Relaxed structures from a DFT study of the aqueous cleavage of the Si-O bond of Si(OH)3-OSi(OH)F2 (a cluster model of SiO2) by F⁻; 3 further explicit waters

They can include metastable forms and fragments. Learned potentials proposed many of the starting structures.

The reactants' complex (3 F, 10 H, 8 O and 2 Si atoms, charge -1, singlet), relaxed in B3LYP-D4 in a continuum of water:
23
pbc="F F F"
O -0.232 -0.876 -2.387
Si -0.826 -1.62 -1.107
F -2.198 -2.358 -1.48
F 0.133 -2.834 -0.687
O -1.098 -0.691 0.17
Si -0.602 0.629 1.036
O -1.802 1.723 1.076
O -0.283 0.199 2.562
O 0.755 1.191 0.303
F 0.177 1.554 -2.165
O -2.13 2.598 -1.456
O 2.763 -0.753 0.375
O 1.543 -1.764 2.621
H -0.054 0.137 -2.355
H -2.037 2.109 0.188
H 0.368 -0.548 2.678
H 0.64 1.418 -0.669
H -1.287 2.232 -1.834
H -2.841 2.132 -1.921
H 2.157 0.019 0.297
H 3.64 -0.373 0.536
H 2.066 -1.502 1.822
H 1.147 -2.62 2.396

The products' complex (3 F, 10 H, 8 O and 2 Si atoms, charge -1, singlet), relaxed in B3LYP-D4 in a continuum of water:
23
pbc="F F F"
O 1.553 -1.181 -1.809
Si 1.002 0.225 -2.41
F 2.2 1.315 -2.292
F 0.958 -0.04 -4.006
O -0.344 0.801 -1.844
Si -2.212 -1.035 0.622
O -1.186 -2.211 1.082
O -2.21 -0.725 -0.964
O -2.068 0.304 1.536
F -3.661 -1.658 0.957
O 1.392 -1.477 0.858
O 1.696 1.056 1.683
O -0.459 2.126 0.397
H 0.937 1.534 1.266
H -0.67 3.064 0.281
H -1.472 -0.132 -1.348
H -1.54 1.062 1.168
H 2.072 -2.041 1.258
H -0.216 -1.998 1.046
H 1.51 -1.322 -0.826
H 1.575 1.173 2.638
H 1.533 -0.561 1.23
H -0.391 1.719 -0.524

An intermediate (3 F, 10 H, 8 O and 2 Si atoms, charge -1, singlet), relaxed in B3LYP-D4 in a continuum of water:
23
pbc="F F F"
O -2.629 1.097 0.37
Si -1.287 1.701 -0.281
F -1.723 2.647 -1.511
F -0.675 2.773 0.756
O -0.225 0.628 -0.723
Si 1.423 0.288 -1.152
O 1.328 1.316 -2.474
O 1.955 0.874 0.342
O 1.021 -1.347 -1.281
F 3.081 -0.1 -1.572
O -0.306 -2.223 1.006
O -2.872 -1.501 0.619
O 0.664 -0.112 2.544
H -0.015 0.521 2.824
H 2.153 1.357 -2.978
H 2.914 0.814 0.455
H 1.778 -1.904 -1.511
H 0.148 -1.986 0.164
H -0.006 -1.524 1.633
H -2.736 0.099 0.45
H -3.18 -1.914 -0.202
H -1.935 -1.824 0.741
H 1.124 0.32 1.783
